Relaxed structures from a DFT study of the reaction Si-O + H2O → Si-OH + H-O of one molecule with one Si-O bond in porous organosilicate glass (SiCOH) with two methyl groups to three Si (modelled as Si27C18O45H54)

They can include metastable forms, forms that only their symmetry keeps from distorting, and reference structures, such as a clean host or a free molecule. Many lattices were held, and may come from another functional. Learned potentials proposed many of the starting structures, and made any amorphous part.

A cell of the film with the gas or its products, at a minimum along the reaction's path (18 C, 56 H, 46 O and 27 Si atoms), relaxed in r2SCAN+rVV10:
147
Lattice="12.8993 0.5674 -0.1927 0.5635 13.8189 0.6323 -0.2116 0.6282 13.1266" pbc="T T T"
Si 7.438 0.403 0.097
O 0.627 3.038 0.395
H 3.689 0.435 0.555
O 0.894 12.387 0.583
C 7.458 2.144 0.672
H 6.452 2.555 0.795
O 9.464 13.532 0.92
O 7.163 10.745 0.951
H 9.751 7.416 1.242
O 1.867 6.079 1.311
H 4.248 11.674 1.422
O 0.571 0.663 1.535
O 10.756 11.313 1.457
H 7.967 2.208 1.639
O 6.915 13.327 1.551
Si 0.355 2.238 1.76
Si 10.453 12.827 1.98
O 11.829 13.66 2.045
O 11.743 3.147 2.056
O 9.925 7.767 2.139
Si 6.619 11.802 2.059
Si 0.543 12.972 2.061
C 4.822 11.578 2.349
O 12.465 6.904 2.356
H 1.499 8.815 2.619
Si 1.173 6.406 2.743
H 4.62 10.591 2.776
O 1.406 2.735 2.894
O 10.467 5.327 2.992
Si 10.964 6.897 3.012
H 2.255 11.553 3.123
H 4.465 12.332 3.059
C 1.229 11.854 3.346
Si 11.181 3.939 3.363
C 1.733 8.043 3.359
H 0.619 10.946 3.397
O 7.456 11.538 3.428
H 2.814 8.047 3.526
O 9.794 12.791 3.451
H 7.311 2.997 3.679
O 1.622 5.234 3.792
O 10.139 2.98 4.127
H 5.674 2.501 4.153
Si 1.18 3.728 4.165
O 12.481 4.245 4.317
H 1.245 8.313 4.301
H 1.21 12.322 4.334
Si 8.51 12.341 4.368
H 12.532 1.121 4.54
C 6.695 2.658 4.515
C 11.008 7.58 4.722
H 11.31 8.633 4.698
H 11.786 13.811 4.758
O 7.752 13.678 4.906
H 10.019 7.525 5.188
Si 7.356 1.122 5.281
H 6.663 3.469 5.251
Si 10.361 1.92 5.356
O 2.025 3.226 5.426
H 11.715 7.039 5.359
H 9.527 10.357 5.386
C 12.178 14.467 5.541
O 8.933 1.237 5.665
C 9.092 11.291 5.755
H 3.929 0.819 6.012
H 2.956 13.958 6.076
C 2.884 0.64 6.285
H 9.854 11.821 6.336
H 8.266 11.043 6.429
H 12.454 13.86 6.409
O 6.566 0.816 6.671
Si 2.022 2.207 6.703
O 10.795 2.775 6.66
H 12.817 5.365 6.658
O 0.486 1.888 7.126
Si 12.079 3.21 7.547
C 12.314 5.039 7.573
H 11.356 5.565 7.627
H 3.438 13.773 7.772
O 2.728 3.018 7.92
H 8.139 3.267 7.926
Si 6.537 1.408 8.186
H 11.771 12.245 8.276
O 5.217 2.335 8.365
H 12.925 5.342 8.428
H 8.947 1.84 8.567
C 8.019 2.416 8.604
O 11.782 2.619 9.034
H 10.19 11.954 9.027
H 10.893 13.581 9.037
Si 3.81 2.704 9.086
C 11.126 12.514 9.118
H 7.9 2.805 9.621
H 4.28 5.052 9.572
H 9.32 6.987 9.556
H 10.451 5.625 9.658
O 6.974 13.937 9.807
O 3.282 1.405 9.916
C 4.001 4.177 10.168
C 9.754 6.241 10.231
Si 11.988 2.85 10.617
H 8.938 5.6 10.583
H 3.067 4.41 10.691
O 12.588 10.631 10.72
Si 11.966 12.147 10.706
O 12.626 4.344 10.809
H 4.784 4.02 10.918
O 13.184 13.188 10.941
H 7.067 9.156 11.018
O 11.557 8.259 11.137
H 9.652 3.364 11.174
H 3.721 7.307 11.333
O 0.189 1.241 11.393
H 9.994 1.641 11.382
Si 6.809 13.563 11.358
C 10.401 2.649 11.526
O 6.873 0.947 11.631
O 7.578 12.171 11.63
Si 10.576 7.06 11.656
Si 12.46 9.432 11.799
H 5.599 9.772 11.788
O 5.257 13.367 11.778
Si 3.946 14.331 11.902
O 1.159 5.708 12.047
C 6.639 9.486 11.97
O 10.917 12.244 11.967
O 2.682 13.31 11.993
Si 12.866 5.225 12.142
Si 1.095 13.495 12.216
C 3.592 7.148 12.407
O 1.008 8.317 12.423
O 11.485 6.003 12.514
H 10.533 2.795 12.605
H 9.308 8.672 12.582
C 3.441 1.619 12.741
H 4.318 2.273 12.708
H 4.155 6.254 12.69
O 9.447 7.706 12.656
H 6.647 8.634 12.657
Si 7.562 10.912 12.656
H 2.549 2.257 12.754
Si 1.824 6.968 12.848
H 4.027 8.003 12.933
O 9.135 10.471 12.852
H 7.798 3.405 13.095
O 11.696 10.022 13.122
Si 10.57 11.19 13.158

A cell of the film after the reaction (18 C, 56 H, 46 O and 27 Si atoms), relaxed in r2SCAN+rVV10:
147
Lattice="12.8993 0.5674 -0.1927 0.5635 13.8189 0.6323 -0.2116 0.6282 13.1266" pbc="T T T"
H 8.094 2.762 0.025
Si 7.504 0.387 0.183
O 0.82 2.967 0.349
H 9.324 6.463 0.339
H 3.734 0.383 0.546
C 7.499 2.144 0.705
O 0.957 12.445 0.685
H 6.488 2.56 0.753
O 9.543 13.545 1.045
O 6.919 10.718 1.061
O 1.838 6.057 1.179
H 9.737 8.384 1.328
O 0.744 0.702 1.659
H 7.945 2.233 1.702
O 9.744 7.476 1.669
O 10.985 11.439 1.666
O 6.989 13.321 1.657
Si 0.487 2.285 1.762
H 4.248 11.83 1.917
O 11.846 3.198 1.964
O 12.36 6.907 2.065
Si 10.585 12.954 2.123
O 11.929 13.839 2.14
Si 6.667 11.824 2.224
Si 0.638 13.046 2.159
H 1.198 8.894 2.265
Si 1.062 6.482 2.542
Si 10.859 6.868 2.699
O 10.406 5.304 2.821
C 4.921 11.736 2.776
O 1.463 2.882 2.915
C 1.499 8.19 3.049
Si 11.186 3.957 3.241
H 2.576 8.293 3.21
H 4.716 10.777 3.263
H 2.296 11.593 3.251
O 7.706 11.499 3.44
C 1.265 11.896 3.445
H 0.649 10.992 3.459
H 4.692 12.536 3.487
O 9.936 12.925 3.599
O 1.488 5.424 3.713
H 7.147 2.989 3.773
O 10.164 2.959 3.982
H 0.992 8.474 3.976
Si 1.136 3.907 4.139
H 5.554 2.365 4.233
O 12.428 4.355 4.235
H 11.104 8.797 4.182
C 10.834 7.744 4.319
H 1.22 12.349 4.439
Si 8.644 12.369 4.445
H 12.551 1.147 4.556
C 6.56 2.588 4.604
H 9.84 7.705 4.775
O 7.768 13.645 4.946
H 11.83 13.777 4.875
H 2.351 0.491 5.002
H 11.55 7.301 5.02
Si 7.352 1.092 5.325
Si 10.365 1.981 5.284
H 6.468 3.379 5.357
O 1.96 3.503 5.452
H 9.783 10.473 5.52
O 8.936 1.312 5.614
C 12.202 14.512 5.592
H 3.879 0.988 5.753
C 2.815 0.813 5.941
C 9.235 11.358 5.857
O 10.784 2.925 6.532
H 8.398 11.028 6.48
H 9.905 11.954 6.486
H 12.483 13.997 6.517
Si 2.005 2.328 6.597
H 12.887 5.448 6.64
O 6.666 0.699 6.746
O 0.48 1.985 7.045
H 3.3 13.811 7.293
Si 12.062 3.301 7.457
C 12.326 5.125 7.521
H 11.377 5.667 7.523
O 2.791 2.954 7.867
H 8.031 3.284 7.971
Si 6.602 1.297 8.256
O 5.213 2.116 8.415
H 12.896 5.415 8.409
H 11.723 12.38 8.441
H 8.978 1.919 8.557
C 8.009 2.418 8.641
O 11.726 2.649 8.911
Si 3.807 2.583 9.076
H 10.11 12.416 9.186
H 9.717 6.864 9.34
C 11.154 12.723 9.31
H 11.191 13.818 9.324
H 4.398 4.909 9.528
H 10.672 5.397 9.569
H 7.904 2.786 9.668
O 3.186 1.327 9.913
O 7.156 13.832 9.895
C 9.906 6.028 10.021
C 4.055 4.065 10.136
H 8.984 5.444 10.096
Si 12.024 2.721 10.498
H 3.126 4.363 10.633
O 12.091 10.414 10.746
Si 11.869 12.032 10.849
O -0.035 3.536 10.938
H 4.812 3.882 10.906
O 0.083 0.931 11.133
H 3.482 7.561 11.124
H 9.777 3.45 11.213
H 9.954 1.69 11.3
H 7.476 8.978 11.349
O 0.407 12.142 11.382
Si 6.881 13.488 11.442
C 10.466 2.643 11.477
O 11.056 8.143 11.553
Si 10.402 6.647 11.685
O 5.298 13.363 11.75
H 5.851 9.506 11.821
O 7.583 12.076 11.791
O 1.215 5.62 11.918
Si 12.106 9.296 11.928
Si 3.949 14.265 11.899
O 2.723 13.202 12.044
O 10.854 12.281 12.126
Si 0.1 4.492 12.232
C 3.422 7.392 12.203
C 6.867 9.333 12.185
O 0.699 8.176 12.332
Si 1.125 13.295 12.252
O 11.569 5.723 12.38
O 7.508 14.685 12.355
H 4.123 6.592 12.461
H 10.665 2.71 12.553
O 9.069 6.644 12.595
C 3.464 1.562 12.73
H 4.342 2.214 12.675
Si 1.715 6.961 12.704
H 3.748 8.305 12.709
H 2.577 2.203 12.763
H 6.836 8.531 12.928
Si 7.555 10.875 12.888
O 11.644 10.061 13.305
O 9.11 10.624 13.359
Si 10.589 11.294 13.387

A cell of the film after the gas was taken out (18 C, 54 H, 45 O and 27 Si atoms), relaxed in r2SCAN+rVV10:
144
Lattice="12.8993 0.5674 -0.1927 0.5635 13.8189 0.6323 -0.2116 0.6282 13.1266" pbc="T T T"
H 8.188 2.754 -0.008
Si 7.627 0.388 0.163
O 0.895 2.974 0.414
H 3.896 0.465 0.575
O 10.241 6.769 0.568
C 7.636 2.14 0.71
H 6.628 2.55 0.818
O 1.122 12.36 0.759
O 7.054 10.725 0.995
O 9.662 13.539 1.014
O 2.037 6.146 1.188
O 11.05 11.396 1.628
O 7.105 13.32 1.625
O 0.843 0.677 1.678
H 8.144 2.229 1.676
Si 0.567 2.254 1.816
H 4.352 11.845 1.832
O 12.493 6.737 1.95
O 11.922 3.129 2.032
Si 10.868 6.708 2.069
Si 10.684 12.914 2.094
O 12.04 13.78 2.132
Si 6.775 11.813 2.166
Si 0.756 13.007 2.205
H 1.08 8.891 2.268
Si 1.149 6.471 2.512
O 10.459 5.261 2.716
C 5.02 11.721 2.692
H 10.613 9.043 2.788
O 1.528 2.858 2.978
H 9.135 8.121 3.085
C 10.227 8.073 3.116
C 1.381 8.204 3.066
H 4.805 10.75 3.148
Si 11.259 3.974 3.259
H 2.426 8.405 3.32
O 7.789 11.476 3.399
H 2.418 11.632 3.378
H 4.793 12.501 3.426
C 1.373 11.906 3.537
H 0.786 10.982 3.557
O 10.022 12.897 3.566
H 7.259 2.916 3.665
O 1.612 5.431 3.682
H 0.772 8.42 3.949
H 5.66 2.262 4.059
O 10.235 3.037 4.072
Si 1.206 3.944 4.155
O 12.492 4.438 4.231
H 10.529 7.919 4.158
Si 8.743 12.316 4.415
C 6.638 2.524 4.475
H 1.286 12.381 4.518
H 12.627 1.221 4.596
H 11.911 13.873 4.826
O 7.875 13.575 4.968
H 2.413 0.555 5.077
H 6.486 3.333 5.197
Si 7.424 1.07 5.286
Si 10.426 2.009 5.334
H 9.901 10.389 5.393
O 2.012 3.577 5.49
O 8.996 1.317 5.609
C 12.273 14.564 5.591
H 3.937 1.09 5.809
C 9.356 11.256 5.781
C 2.878 0.899 6.007
H 8.53 10.894 6.401
H 10.035 11.826 6.424
H 12.54 13.994 6.487
Si 2.047 2.412 6.639
O 10.813 2.884 6.643
O 6.697 0.751 6.705
H 12.306 5.578 6.755
O 0.517 2.069 7.061
H 3.382 13.907 7.373
Si 12.092 3.282 7.561
C 12.231 5.107 7.741
O 2.809 3.052 7.919
H 8.069 3.351 7.882
Si 6.635 1.368 8.207
H 11.355 5.524 8.249
O 5.234 2.168 8.364
H 11.915 12.453 8.427
H 8.998 2.006 8.541
H 0.217 4.808 8.517
C 8.029 2.51 8.582
O 11.861 2.544 8.995
Si 3.868 2.664 9.084
H 10.291 12.42 9.148
C 11.321 12.764 9.292
H 11.318 13.86 9.321
H 4.519 4.982 9.52
H 7.897 2.914 9.592
O 7.213 13.919 9.862
O 3.254 1.429 9.952
C 4.182 4.141 10.135
H 9.516 5.899 10.255
Si 12.078 2.719 10.588
H 3.273 4.45 10.661
O 12.288 10.462 10.71
Si 12.034 12.078 10.834
H 4.959 3.942 10.881
O -0.012 3.556 11.007
H 8.466 7.135 10.962
H 3.616 7.417 11.05
H 9.808 3.487 11.133
H 7.419 9.174 11.107
C 9.153 6.319 11.199
O 0.124 0.971 11.347
H 9.96 1.73 11.309
O 0.557 12.209 11.387
Si 6.966 13.56 11.408
C 10.469 2.686 11.479
O 11.326 8.129 11.489
O 7.065 0.912 11.7
H 8.584 5.544 11.722
O 7.648 12.134 11.716
O 5.389 13.46 11.748
Si 12.317 9.345 11.885
H 5.865 9.558 11.854
Si 4.048 14.362 11.931
O 1.25 5.645 11.98
C 3.576 7.279 12.134
C 6.929 9.404 12.058
O 11.016 12.297 12.105
O 2.833 13.295 12.091
Si 10.551 6.903 12.236
Si 0.158 4.501 12.304
O 0.915 8.246 12.318
Si 1.24 13.322 12.333
H 4.23 6.442 12.396
O 11.624 5.705 12.492
H 10.607 2.798 12.561
H 3.974 8.181 12.608
H 4.462 2.314 12.689
Si 1.863 6.977 12.702
H 7.036 8.541 12.721
C 3.593 1.652 12.765
H 2.7 2.282 12.829
Si 7.663 10.914 12.792
O 9.218 10.646 13.186
O 11.78 10.063 13.256
Si 10.693 11.272 13.328
